Relaxed point defects in SnS (Cmcm)

Each is one defect in a periodic cell, named by the atoms that it adds and removes. Nearby atoms may have rearranged, and its site needn't be the most stable one. Unless it was free, the lattice is the bulk crystal's, which may come from another functional.

In in place of one Sn atom (InS24Sn23, charge +1), loosely relaxed in r2SCAN+rVV10:
48
Lattice="0 -11.5654 0 -6.0932 -5.7827 8.126 -6.0932 -5.7827 -8.126" pbc="T T T"
In -6.132 -15.459 -7.112
S -6.112 -12.981 -7.108
S -7.963 -15.526 -5.268
S -4.198 -4.028 -5.24
Sn -5.79 -7.173 -5.102
Sn -7.91 -12.935 -5.045
S -6.162 -9.753 -5.043
Sn -6.367 -15.968 -3.064
S -6.067 -13.404 -3.074
Sn -8.425 -10.191 -3.118
Sn -4.385 -10.213 -3.086
S -4.045 -7.659 -3.077
S -8.123 -19.223 -3.01
Sn -2.337 -4.409 -2.981
Sn -1.821 -7.156 -1.053
Sn -9.866 -18.793 -1.015
S -8.167 -15.529 -1.043
Sn -7.81 -12.975 -1.013
Sn -3.774 -12.954 -0.992
S -6.109 -9.751 -1.005
Sn -5.826 -7.198 -1.026
S -4.132 -3.95 -1.046
S -10.292 -9.821 -0.85
S -1.871 -9.745 -0.829
S -8.081 -19.211 1.012
Sn -10.472 -15.992 1.013
Sn -6.454 -16.015 1.007
S -6.049 -13.464 1.017
S -2.005 -13.454 1.016
S -10.132 -13.428 1.011
Sn -8.312 -10.215 1.014
Sn -4.285 -10.174 1.013
S -4.032 -7.605 1.015
Sn -2.451 -4.409 1.008
Sn -9.863 -18.787 3.049
Sn -7.813 -12.974 3.043
Sn -3.776 -12.952 3.023
S -6.11 -9.748 3.04
S -8.163 -15.531 3.069
Sn -5.819 -7.194 3.056
S -4.131 -3.951 3.078
S -8.12 -19.223 5.041
Sn -6.37 -15.97 5.089
S -6.065 -13.407 5.097
Sn -4.39 -10.215 5.115
S -4.046 -7.658 5.105
S -6.163 -9.755 7.074
Sn -5.797 -7.177 7.128

In in place of one Sn atom (InS64Sn63, charge -1), relaxed in r2SCAN+rVV10:
128
Lattice="16.2485 0 0 0 0 -16.2521 8.1242 11.5654 -8.126" pbc="T T T"
Sn 8.254 10.171 -21.39
S 8.112 7.545 -21.341
S 12.183 7.544 -21.325
S 16.249 7.535 -21.333
S 20.309 7.538 -21.322
Sn 12.346 10.127 -21.307
Sn 16.399 10.122 -21.321
Sn 20.44 10.121 -21.31
Sn 5.925 7.214 -19.298
Sn 9.978 7.232 -19.332
Sn 14.037 7.192 -19.297
Sn 18.115 7.207 -19.306
S 10.15 9.816 -19.301
S 14.203 9.785 -19.31
S 18.269 9.79 -19.308
S 22.311 9.808 -19.294
S 14.153 1.761 -17.364
S 2.065 1.746 -17.291
S 6.097 1.757 -17.262
Sn 6.24 4.338 -17.255
Sn 18.417 4.324 -17.253
Sn 10.317 4.355 -17.27
S 12.184 7.541 -17.266
S 16.244 7.537 -17.266
S 20.307 7.544 -17.266
S 8.122 7.553 -17.266
Sn 8.272 10.139 -17.275
Sn 12.324 10.131 -17.275
Sn 20.458 10.143 -17.266
S 10.176 1.769 -17.247
Sn 14.403 4.335 -17.216
Sn 16.387 10.127 -17.238
In 16.141 1.27 -15.231
Sn 3.907 1.428 -15.246
Sn 7.973 1.44 -15.245
Sn 12.052 1.444 -15.248
S 4.042 4.017 -15.239
S 8.108 4.025 -15.239
S 12.208 4.028 -15.241
S 16.22 4.011 -15.242
Sn 5.917 7.223 -15.249
Sn 9.986 7.215 -15.245
Sn 14.044 7.214 -15.245
Sn 18.088 7.188 -15.242
S 10.137 9.806 -15.241
S 14.212 9.792 -15.239
S 18.247 9.785 -15.241
S 22.323 9.807 -15.241
S 2.06 1.752 -13.181
S 6.097 1.757 -13.206
S 10.177 1.769 -13.225
Sn 6.242 4.339 -13.202
Sn 14.405 4.341 -13.243
Sn 18.424 4.331 -13.192
Sn 10.317 4.352 -13.184
S 12.184 7.54 -13.201
S 16.244 7.536 -13.203
S 20.306 7.548 -13.205
S 8.121 7.55 -13.204
Sn 8.274 10.136 -13.179
Sn 12.317 10.129 -13.179
Sn 16.389 10.127 -13.217
Sn 20.457 10.144 -13.192
S 14.156 1.767 -13.109
Sn 3.913 1.437 -11.194
Sn 7.975 1.439 -11.17
Sn 16.08 1.436 -11.182
Sn 12.097 1.451 -11.241
S 4.045 4.026 -11.177
S 8.124 4.025 -11.197
S 16.256 4.021 -11.171
Sn 5.923 7.216 -11.196
Sn 9.975 7.233 -11.164
Sn 14.036 7.191 -11.185
Sn 18.117 7.209 -11.183
S 10.149 9.816 -11.179
S 14.201 9.787 -11.169
S 18.269 9.791 -11.169
S 22.312 9.808 -11.186
S 12.14 4.035 -11.141
S 6.108 1.77 -9.159
S 2.047 1.755 -9.125
S 10.116 1.774 -9.101
S 14.227 1.76 -9.141
Sn 6.239 4.348 -9.129
Sn 14.366 4.347 -9.133
Sn 18.428 4.339 -9.141
Sn 10.295 4.355 -9.135
S 12.181 7.543 -9.142
S 16.248 7.535 -9.136
S 20.31 7.538 -9.146
S 8.112 7.554 -9.127
Sn 12.347 10.127 -9.146
Sn 16.397 10.122 -9.132
Sn 20.443 10.118 -9.145
Sn 8.249 10.18 -9.056
Sn 3.925 1.433 -7.116
Sn 8.016 1.449 -7.119
Sn 11.989 1.431 -7.118
Sn 16.106 1.434 -7.118
S 4.066 4.022 -7.114
S 8.073 4.036 -7.115
S 12.183 4.017 -7.116
S 16.229 4.021 -7.114
Sn 5.935 7.202 -7.123
Sn 9.953 7.179 -7.119
Sn 14.043 7.215 -7.12
Sn 18.109 7.206 -7.117
S 10.126 9.78 -7.11
S 14.208 9.798 -7.114
S 18.27 9.794 -7.114
S 22.331 9.784 -7.112
S 2.047 1.754 -5.089
S 6.107 1.766 -5.059
S 10.118 1.773 -5.116
S 14.225 1.759 -5.074
Sn 6.235 4.344 -5.073
Sn 10.295 4.347 -5.073
Sn 14.365 4.347 -5.068
Sn 18.429 4.336 -5.056
Sn 7.977 1.44 -3.073
S 4.046 4.025 -3.052
S 12.142 4.034 -3.083
S 16.255 4.017 -3.06
Sn 3.911 1.434 -3.038
Sn 12.1 1.446 -2.994
Sn 16.076 1.431 -3.049
S 8.12 4.026 -3.031

One interstitial H atom (HS24Sn24, charge +1), loosely relaxed in r2SCAN+rVV10:
49
Lattice="0 -11.5654 0 -6.0932 -5.7827 8.126 -6.0932 -5.7827 -8.126" pbc="T T T"
Sn -6.522 -16.061 -7.148
S -5.864 -13.508 -6.852
Sn -5.906 -7.231 -5.16
S -8.183 -15.555 -5.063
S -4.108 -15.379 -5.053
S -6.117 -9.776 -5.042
Sn -7.856 -13.005 -4.921
S -4.028 -7.625 -3.05
Sn -2.372 -4.392 -3.096
S -8.111 -19.204 -3.027
Sn -6.416 -16.017 -3.036
S -6.062 -13.455 -2.999
Sn -8.449 -10.192 -3.011
Sn -4.411 -10.206 -3.034
Sn -2.054 -7.222 -1.358
Sn -9.836 -18.755 -1.008
S -8.172 -15.54 -0.993
Sn -7.817 -12.977 -1.005
Sn -3.775 -12.975 -0.991
S -6.149 -9.77 -1.011
S -2.075 -9.755 -0.998
S -10.214 -9.735 -0.995
S -4.087 -3.958 -1.007
Sn -5.885 -7.215 -0.94
H -0.551 -6.968 0.406
Sn -6.4 -15.994 1.016
Sn -10.424 -15.947 1
S -10.139 -13.39 1.035
S -6.045 -13.439 1.015
Sn -4.422 -10.203 1.046
S -4.043 -7.655 1.014
S -8.05 -7.645 1.004
Sn -2.338 -4.428 1.008
S -1.992 -13.414 1.062
Sn -8.503 -10.2 1.054
S -8.151 -15.556 3.042
Sn -7.86 -12.987 2.979
Sn -5.733 -7.168 3.045
Sn -9.656 -18.608 3.131
Sn -3.817 -12.991 3.058
S -6.159 -9.713 3.076
S -4.106 -3.986 3.072
Sn -6.365 -15.958 5.044
S -6.127 -13.393 5.057
Sn -4.425 -10.237 5.091
S -8.031 -7.657 5.147
S -4.003 -7.68 5.087
S -6.134 -9.735 7.145
Sn -5.78 -7.189 7.094

One interstitial H atom (HS24Sn24, charge -1), loosely relaxed in r2SCAN+rVV10:
49
Lattice="0 -11.5654 0 -6.0932 -5.7827 8.126 -6.0932 -5.7827 -8.126" pbc="T T T"
Sn -6.392 -15.96 -7.138
S -6.036 -13.443 -7.102
S -8.136 -15.54 -5.083
Sn -7.806 -12.995 -5.113
S -6.161 -9.742 -5.115
Sn -5.798 -7.196 -5.106
S -4.059 -3.982 -5.032
S -8.097 -19.231 -3.051
S -6.065 -13.405 -3.052
Sn -4.31 -10.206 -3.051
Sn -6.297 -15.964 -3.045
Sn -8.448 -10.217 -3.049
S -4.044 -7.659 -3.048
Sn -1.787 -7.175 -1.167
S -2.099 -9.791 -1.072
S -4.056 -3.989 -1.064
Sn -9.87 -18.775 -1.011
S -8.14 -15.541 -1.01
Sn -7.806 -12.998 -0.981
Sn -3.812 -12.949 -0.969
S -10.176 -9.757 -0.987
S -6.158 -9.741 -0.981
Sn -5.798 -7.195 -0.985
S -8.092 -19.199 1.028
Sn -10.479 -15.988 1.018
Sn -6.393 -15.958 1.033
S -10.141 -13.446 1.003
S -6.038 -13.439 1.003
S -1.996 -13.418 0.999
Sn -8.429 -10.202 1.003
Sn -4.386 -10.203 1.005
S -4.046 -7.66 1.021
Sn -2.341 -4.422 1.017
Sn -9.907 -18.729 3.001
Sn -3.776 -12.992 3.044
S -4.081 -3.975 3.018
S -8.191 -15.576 3.101
S -6.14 -9.789 3.092
Sn -5.81 -7.207 3.056
Sn -7.885 -12.959 3.198
S -8.133 -18.598 5.079
Sn -6.499 -16.129 5.076
S -6.059 -13.498 5.074
H -8.112 -11.692 5.078
Sn -4.304 -10.203 5.077
Sn -8.246 -9.807 5.08
S -4.025 -7.644 5.075
S -6.138 -9.786 7.068
Sn -5.815 -7.209 7.098

One interstitial H atom (HS24Sn24, atomic moments summing to 0.5 μB), loosely relaxed in r2SCAN+rVV10:
49
Lattice="0 -11.5654 0 -6.0932 -5.7827 8.126 -6.0932 -5.7827 -8.126" pbc="T T T"
Sn -6.424 -16.147 -7.112
S -6.057 -13.267 -7.108
H -6.179 -11.866 -7.105
S -8.132 -15.559 -5.118
S -6.112 -9.748 -5.106
Sn -5.809 -7.183 -5.096
S -4.118 -3.935 -5.084
Sn -7.907 -13.002 -4.996
Sn -4.386 -10.186 -3.06
Sn -2.361 -4.389 -3.062
S -8.085 -19.188 -3.05
Sn -6.386 -15.963 -3.042
S -6.071 -13.407 -3.048
Sn -8.452 -10.17 -3.029
S -4.004 -7.634 -3.025
Sn -1.809 -7.221 -1.089
Sn -9.842 -18.732 -1.004
S -8.152 -15.503 -1.01
Sn -3.749 -12.954 -1.019
Sn -7.807 -12.948 -1.005
S -2.04 -9.774 -0.972
S -10.211 -9.717 -1.001
S -6.135 -9.733 -1.026
Sn -5.793 -7.182 -1.008
S -4.101 -3.94 -1.02
S -8.076 -19.197 1.018
Sn -6.383 -15.96 1.015
Sn -10.366 -15.901 1.016
S -6.051 -13.405 1.017
S -1.976 -13.384 1.017
S -10.131 -13.338 1.018
Sn -8.47 -10.185 1.016
Sn -4.378 -10.179 1.016
S -4.041 -7.625 1.017
Sn -2.319 -4.378 1.017
Sn -9.844 -18.733 3.045
S -8.15 -15.502 3.05
Sn -7.809 -12.947 3.043
Sn -5.796 -7.182 3.046
Sn -3.748 -12.952 3.057
S -6.135 -9.733 3.066
S -4.101 -3.94 3.06
S -8.085 -19.191 5.082
Sn -6.385 -15.962 5.074
S -6.069 -13.406 5.081
Sn -4.388 -10.186 5.095
S -4.002 -7.633 5.057
S -6.111 -9.744 7.145
Sn -5.806 -7.18 7.139

One interstitial Cl atom (ClS24Sn24, charge -1), relaxed in r2SCAN+rVV10:
49
Lattice="0 -11.5654 0 -6.0932 -5.7827 8.126 -6.0932 -5.7827 -8.126" pbc="T T T"
Sn -6.451 -16.003 -7.201
S -6.07 -13.449 -7.095
S -8.173 -15.507 -5.117
Sn -7.893 -12.961 -5.081
S -6.195 -9.808 -5.133
Sn -5.74 -7.203 -5.057
Sn -3.923 -13.507 -5.006
S -4.215 -4.578 -5.003
Sn -8.51 -10.183 -3.083
S -8.094 -19.224 -3.015
Sn -6.423 -15.978 -3.039
S -6.163 -13.413 -3.022
S -4.138 -7.781 -2.973
Sn -2.534 -4.88 -2.997
Sn -4.844 -10.314 -2.818
Sn -3.652 -13.075 -1.165
Sn -7.88 -12.922 -1.056
S -2.045 -9.751 -1.108
Sn -9.879 -18.734 -1.015
S -10.2 -9.738 -0.989
Sn -1.723 -7.229 -0.965
Sn -5.793 -7.009 -1.011
S -4.158 -4.081 -1.048
S -8.157 -15.451 -0.918
S -6.377 -9.496 -0.714
S -5.788 -13.296 0.749
Sn -8.401 -10.191 0.921
S -1.969 -1.886 0.925
Sn -10.387 -15.918 1.018
S -10.219 -13.35 0.963
Sn -4.306 -10.062 0.992
S -4.039 -7.493 0.99
Sn -2.284 -4.427 1.037
Sn -6.426 -15.79 1.078
S -8.178 -19.201 1.262
S -7.969 -14.72 2.9
Sn -7.184 -12.39 2.921
Sn -3.585 -12.878 3.015
S -5.906 -9.691 3.019
S -4.052 -3.849 3.017
Sn -5.981 -7.155 3.053
Cl -8.822 -17.099 4.071
Sn -6.48 -15.738 4.891
S -8.036 -8.236 4.984
Sn -4.278 -10.121 5.082
S -3.997 -7.568 5.124
S -5.87 -13.203 5.231
Sn -5.85 -7.232 7.114
S -6.043 -9.808 7.155

One interstitial Cl atom (ClS24Sn24, charge +1), relaxed in r2SCAN+rVV10:
49
Lattice="0 -11.5654 0 -6.0932 -5.7827 8.126 -6.0932 -5.7827 -8.126" pbc="T T T"
Sn -6.5 -16.384 -7.102
Cl -5.823 -13.916 -7.121
S -8.123 -15.724 -5.143
Sn -5.596 -7.099 -5.052
S -6.054 -9.57 -4.954
S -3.983 -4.038 -5.007
Sn -7.957 -13.079 -4.948
Sn -6.412 -16.026 -3.065
Sn -4.344 -10.167 -3.092
S -8.083 -19.221 -3.016
S -5.966 -13.482 -2.998
Sn -8.287 -10.243 -2.989
S -3.949 -7.618 -2.976
Sn -3.764 -12.848 -1.186
S -10.068 -9.824 -1.079
S -6.115 -9.773 -1.051
Sn -1.916 -7.33 -1.132
Sn -9.827 -18.809 -1.047
S -8.165 -15.544 -1.043
Sn -7.73 -13 -0.969
S -2.021 -9.983 -0.966
Sn -5.848 -7.213 -0.974
S -4.053 -3.954 -0.984
Sn -10.706 -16.05 0.998
Sn -6.514 -16.044 1.014
S -6.019 -13.505 1.018
S -10.036 -13.43 1.023
S -1.922 -13.176 0.997
Sn -8.417 -10.252 1.02
Sn -4.383 -10.214 1.019
S -8.054 -7.679 1.012
S -4.015 -7.661 1
S -1.097 -5.657 0.979
Sn -2.636 -3.903 1.007
Sn -7.757 -13.013 2.993
Sn -5.826 -7.205 3.01
S -4.039 -3.991 3.007
Sn -9.82 -18.81 3.081
S -8.165 -15.561 3.08
S -6.112 -9.763 3.081
Sn -3.82 -12.895 3.24
S -8.07 -19.22 5.041
S -5.963 -13.469 5.027
Sn -8.308 -10.242 5.045
S -3.924 -7.622 4.98
Sn -6.397 -16.02 5.087
Sn -4.339 -10.168 5.104
S -6.034 -9.534 6.96
Sn -5.551 -7.068 7.077

One interstitial Cl atom (ClS24Sn24, atomic moments summing to 0.7 μB), relaxed in r2SCAN+rVV10:
49
Lattice="0 -11.5654 0 -6.0932 -5.7827 8.126 -6.0932 -5.7827 -8.126" pbc="T T T"
Sn -6.358 -15.913 -7.158
S -5.93 -13.355 -7.07
S -6.153 -9.585 -5.532
Sn -5.593 -6.949 -5.22
S -8.081 -15.485 -5.077
Sn -7.779 -12.949 -5.111
Sn -3.809 -13.155 -5.046
S -4.083 -4.226 -5.01
Sn -6.313 -15.948 -3.05
S -6.031 -13.384 -3.051
Cl -3.516 -11.006 -3.08
Sn -8.709 -10.392 -3.056
Sn -5.607 -9.756 -3.053
S -7.949 -7.853 -3.049
S -4.117 -7.662 -3.047
Sn -2.318 -4.602 -3.046
Sn -3.787 -13.135 -1.056
S -4.084 -4.198 -1.09
Sn -9.645 -18.759 -1.029
S -8.082 -15.476 -1.016
Sn -7.77 -12.941 -0.991
S -10.192 -9.734 -0.974
Sn -1.512 -7.074 -0.987
S -1.982 -9.562 -0.889
Sn -5.602 -6.957 -0.877
S -6.152 -9.587 -0.567
Sn -10.309 -15.979 0.942
S -10.043 -13.373 0.905
S -5.912 -13.353 0.945
S -1.983 -13.435 0.925
Sn -8.376 -10.212 1.007
Sn -2.291 -4.437 1.016
S -8.082 -19.205 1.101
Sn -6.361 -15.911 1.05
Sn -4.209 -10.194 1.082
S -3.945 -7.592 1.112
S -8.073 -15.3 2.901
Sn -7.561 -12.82 3.006
S -4.103 -3.94 3
Sn -3.531 -12.971 3.058
S -6.003 -9.794 3.068
Sn -5.829 -7.218 3.086
Sn -6.622 -15.939 5.058
S -5.946 -13.415 5.079
Sn -4.259 -10.164 5.076
S -8.036 -7.873 5.055
S -3.995 -7.563 5.074
S -6.01 -9.784 7.082
Sn -5.814 -7.21 7.075

One interstitial N atom (NS24Sn24, charge -3), loosely relaxed in r2SCAN+rVV10:
49
Lattice="0 -11.5654 0 -6.0932 -5.7827 8.126 -6.0932 -5.7827 -8.126" pbc="T T T"
S -5.99 -13.447 -7.097
Sn -6.282 -15.985 -6.951
S -6.152 -9.755 -5.157
Sn -6.059 -7.2 -5.182
S -8.13 -15.455 -5.078
Sn -7.798 -12.937 -5.15
Sn -3.817 -12.931 -5.055
S -4.064 -3.949 -4.958
S -8.094 -19.173 -3.051
Sn -8.328 -10.161 -3.05
Sn -3.961 -9.782 -3.056
Sn -6.272 -15.879 -3.047
S -6.081 -13.33 -3.046
S -4.514 -7.228 -3.048
Sn -1.878 -7.431 -1.3
S -4.057 -3.95 -1.127
Sn -9.947 -18.778 -1.027
S -8.138 -15.459 -1.016
Sn -3.811 -12.933 -1.039
S -10.096 -9.776 -0.986
Sn -7.798 -12.943 -0.935
S -6.15 -9.764 -0.941
Sn -6.058 -7.209 -0.91
S -2.063 -10.066 -0.581
Sn -6.292 -15.99 0.847
S -2.012 -13.448 0.893
Sn -10.397 -15.948 0.972
S -5.994 -13.453 1.006
S -10.182 -13.386 1.018
Sn -8.34 -10.207 1.007
Sn -4.315 -10.168 1.048
S -4.089 -7.607 1.006
Sn -2.236 -4.427 1.018
S -8.108 -19.231 1.135
S -8.168 -15.853 2.61
S -4.001 -3.999 3.016
Sn -3.855 -12.999 3.063
S -6.137 -9.7 3.149
Sn -5.837 -7.139 3.056
Sn -7.962 -13.207 3.336
S -8.101 -19.146 5.075
Sn -6.569 -15.795 5.084
N -8.207 -14.432 5.077
S -5.639 -13.254 5.08
Sn -8.353 -10.179 5.083
Sn -4.341 -10.138 5.075
S -3.995 -7.581 5.073
S -6.136 -9.701 7.003
Sn -5.829 -7.142 7.1

One interstitial N atom (NS24Sn24, charge -1), loosely relaxed in r2SCAN+rVV10:
49
Lattice="0 -11.5654 0 -6.0932 -5.7827 8.126 -6.0932 -5.7827 -8.126" pbc="T T T"
Sn -6.394 -16.029 -7.097
N -6.75 -13.882 -7.096
S -5.5 -12.724 -7.105
Sn -7.908 -13.165 -5.27
S -6.15 -9.733 -5.161
S -4.171 -15.394 -5.148
S -8.268 -15.707 -4.983
Sn -5.881 -7.179 -5.026
S -6.103 -13.425 -3.143
S -8.028 -7.718 -3.126
S -4.055 -7.619 -3.065
Sn -6.365 -15.961 -3.017
Sn -8.48 -10.23 -3.044
Sn -4.289 -10.192 -3.021
Sn -2.399 -4.437 -3.047
Sn -7.85 -12.967 -1.064
S -2.176 -9.925 -1.098
Sn -9.836 -18.635 -1.004
S -8.119 -15.523 -1.033
Sn -3.801 -13.03 -1.019
S -6.154 -9.774 -1.041
Sn -5.857 -7.228 -1.006
S -4.108 -4.004 -1.007
S -10.266 -21.189 -0.939
Sn -1.821 -7.389 -0.785
Sn -6.348 -15.968 1.017
Sn -10.442 -15.811 1.016
S -6.075 -13.42 1.02
S -2.055 -13.383 1.021
S -10.142 -13.271 1.02
Sn -4.456 -10.276 1.014
Sn -8.507 -10.136 1.01
S -4.096 -7.732 1.017
S -7.994 -7.611 1.017
Sn -2.165 -4.399 1.019
Sn -9.824 -18.623 3.032
S -8.118 -15.524 3.078
Sn -7.849 -12.969 3.109
Sn -3.812 -13.028 3.075
S -6.156 -9.773 3.086
Sn -5.863 -7.224 3.053
S -4.099 -4.005 3.05
Sn -6.371 -15.962 5.065
Sn -4.302 -10.186 5.066
S -4.055 -7.617 5.1
S -6.09 -13.427 5.173
S -8.021 -7.711 5.166
Sn -5.888 -7.171 7.073
S -6.145 -9.727 7.197

One interstitial N atom (NS24Sn24, charge -2, atomic moments summing to 0.7 μB), loosely relaxed in r2SCAN+rVV10:
49
Lattice="0 -11.5654 0 -6.0932 -5.7827 8.126 -6.0932 -5.7827 -8.126" pbc="T T T"
S -6.009 -13.425 -7.106
Sn -6.276 -15.965 -6.946
S -6.155 -9.744 -5.159
Sn -6.053 -7.189 -5.181
S -8.125 -15.458 -5.077
Sn -3.831 -12.953 -5.061
Sn -7.819 -12.941 -5.144
S -4.059 -3.972 -4.959
S -8.099 -19.175 -3.051
Sn -3.973 -9.801 -3.053
Sn -6.27 -15.868 -3.047
S -6.081 -13.309 -3.047
Sn -8.329 -10.162 -3.05
S -4.511 -7.244 -3.048
Sn -1.876 -7.449 -1.295
S -4.054 -3.974 -1.128
Sn -9.95 -18.782 -1.027
S -8.13 -15.461 -1.019
Sn -3.829 -12.956 -1.034
S -10.1 -9.787 -0.987
Sn -7.82 -12.946 -0.945
S -6.152 -9.751 -0.936
Sn -6.053 -7.197 -0.911
S -2.051 -10.047 -0.568
Sn -6.283 -15.968 0.841
S -2.015 -13.442 0.894
Sn -10.396 -15.947 0.973
S -10.176 -13.377 1.015
S -6.012 -13.43 1.013
Sn -8.328 -10.202 0.993
S -4.083 -7.597 1.009
Sn -2.228 -4.422 1.031
S -8.112 -19.225 1.136
Sn -4.311 -10.166 1.051
S -8.15 -15.829 2.598
S -4.006 -4.008 3.017
Sn -3.858 -13.001 3.062
Sn -5.838 -7.145 3.058
S -6.133 -9.714 3.151
Sn -7.966 -13.227 3.332
S -8.109 -19.14 5.075
Sn -6.55 -15.801 5.085
N -8.208 -14.456 5.079
S -5.647 -13.252 5.08
Sn -8.341 -10.173 5.083
Sn -4.323 -10.141 5.075
S -3.995 -7.569 5.072
S -6.13 -9.713 6.999
Sn -5.832 -7.147 7.095

One interstitial Mg atom (MgS24Sn24, charge +2), relaxed in r2SCAN+rVV10:
49
Lattice="0 -11.5654 0 -6.0932 -5.7827 8.126 -6.0932 -5.7827 -8.126" pbc="T T T"
Sn -6.357 -15.996 -7.102
S -6.062 -13.438 -7.122
Sn -3.911 -13.057 -5.153
S -8.18 -15.536 -5.096
Sn -7.871 -12.977 -5.092
S -6.185 -9.683 -5.096
Sn -5.758 -7.108 -5.074
S -4.082 -4.036 -5.053
S -6.069 -13.389 -3.051
S -8.057 -19.153 -3.049
Sn -6.386 -15.942 -3.05
Sn -8.233 -10.153 -3.047
Sn -4.695 -10.118 -3.05
S -4.038 -7.65 -3.049
S -10.138 -9.706 -1.051
Sn -9.769 -18.678 -0.996
S -8.179 -15.533 -1.001
Sn -7.87 -12.974 -0.997
S -6.185 -9.689 -1
Sn -1.729 -7.232 -1.011
Sn -5.762 -7.112 -1.014
S -4.083 -4.031 -1.043
Sn -3.911 -13.052 -0.936
S -2.125 -9.767 -0.901
Sn -2.173 -4.414 0.849
S -8.104 -19.212 1.018
Sn -10.351 -15.955 1.027
Sn -6.36 -16 1.008
S -10.134 -13.396 0.995
S -6.062 -13.442 1.02
S -2.012 -13.429 1.008
Sn -4.253 -10.17 1.004
S -4.043 -7.612 1.032
Sn -8.259 -10.196 1.187
S -8.22 -15.55 2.934
Sn -7.82 -13.018 3.047
Sn -3.674 -12.897 3.031
S -6.165 -9.741 3.043
Sn -5.808 -7.196 3.02
S -4.046 -3.924 3.08
S -8.148 -19.175 5.073
Mg -8.114 -16.798 5.08
Sn -5.604 -15.68 5.078
S -6.055 -13.233 5.079
Sn -8.376 -10.238 5.079
Sn -4.313 -10.158 5.079
S -4.042 -7.61 5.075
S -6.166 -9.739 7.112
Sn -5.804 -7.194 7.141

One interstitial B atom (BS24Sn24, charge +3), loosely relaxed in r2SCAN+rVV10:
49
Lattice="0 -11.5654 0 -6.0932 -5.7827 8.126 -6.0932 -5.7827 -8.126" pbc="T T T"
Sn -6.248 -15.921 -6.974
S -6.058 -13.382 -7.022
Sn -5.718 -7.193 -5.165
S -4.125 -3.965 -5.174
S -6.188 -9.708 -5.093
S -8.143 -15.552 -5.043
Sn -7.851 -12.968 -4.97
Sn -2.418 -4.483 -3.051
S -8.047 -19.133 -3.05
Sn -6.399 -16.039 -3.044
S -6.045 -13.451 -3.049
Sn -4.583 -10.364 -3.047
Sn -8.387 -10.118 -3.05
S -3.867 -7.69 -3.049
S -2.122 -9.625 -1.387
S -10.22 -21.203 -1.055
Sn -7.852 -12.977 -1.12
Sn -3.73 -12.974 -1.05
Sn -9.769 -18.655 -1.025
S -8.145 -15.556 -1.047
S -6.186 -9.71 -1.001
Sn -5.724 -7.196 -0.924
S -4.121 -3.973 -0.92
Sn -1.766 -7.016 -0.649
Sn -6.25 -15.922 0.874
S -6.056 -13.382 0.927
Sn -8.395 -10.114 0.947
S -8.074 -19.127 0.976
Sn -10.458 -16.01 0.984
S -10.099 -13.45 0.974
Sn -4.366 -10.227 1.034
S -1.98 -13.342 1.052
S -4.006 -7.668 1.053
Sn -2.298 -4.329 1.074
Sn -7.852 -12.795 2.683
S -6.153 -9.8 2.996
Sn -9.821 -18.747 3.08
S -4.128 -15.418 3.088
Sn -3.676 -12.871 3.057
Sn -5.831 -7.232 3.068
S -8.212 -15.406 3.414
Sn -5.988 -16.066 5.079
B -8.245 -14.414 5.077
S -6.56 -13.429 5.077
Sn -4.357 -10.209 5.079
S -8.077 -7.724 5.074
S -4.05 -7.652 5.078
Sn -5.832 -7.231 7.095
S -6.159 -9.797 7.162

One interstitial B atom (BS24Sn24, charge +1), loosely relaxed in r2SCAN+rVV10:
49
Lattice="0 -11.5654 0 -6.0932 -5.7827 8.126 -6.0932 -5.7827 -8.126" pbc="T T T"
Sn -6.437 -15.953 -7.144
S -6.083 -13.364 -7.096
Sn -4.101 -13.157 -5.314
S -8.183 -15.51 -5.099
Sn -7.941 -12.944 -5.056
Sn -5.769 -7.153 -5.084
S -6.103 -9.779 -5.038
S -3.966 -4.173 -5.009
Sn -6.38 -15.942 -3.066
S -6.035 -13.364 -3.137
Sn -8.467 -10.172 -3.062
S -3.944 -7.617 -3.11
S -8.083 -19.185 -3.05
Sn -4.46 -10.106 -3.043
S -6.105 -9.756 -1.067
Sn -1.71 -7.133 -1.063
S -4.084 -3.962 -1.056
Sn -9.813 -18.718 -1.039
S -8.121 -15.515 -1.028
Sn -7.791 -12.968 -1.004
S -10.177 -9.709 -0.986
S -2.045 -9.703 -1.016
Sn -5.804 -7.195 -1.01
Sn -3.881 -12.976 -0.908
Sn -6.231 -15.955 0.888
S -8.11 -19.193 1.022
Sn -10.396 -15.965 1.004
S -6.035 -13.413 0.993
S -2.009 -13.371 1.018
Sn -8.367 -10.211 1.033
S -4.043 -7.619 0.995
Sn -2.312 -4.363 0.992
S -10.062 -13.406 1.083
Sn -4.312 -10.154 1.072
Sn -3.775 -12.93 3.043
Sn -5.856 -7.157 3.036
S -4.103 -3.914 3.028
S -6.138 -9.73 3.064
S -8.184 -15.874 3.158
Sn -7.955 -12.971 3.226
B -9.019 -17.32 4.024
S -8.215 -18.741 4.955
Sn -8.308 -10.229 5.004
S -6.067 -13.385 5.097
Sn -4.357 -10.158 5.107
S -4.023 -7.607 5.084
Sn -6.245 -15.954 5.217
S -6.071 -9.683 7.178
Sn -5.698 -7.134 7.176
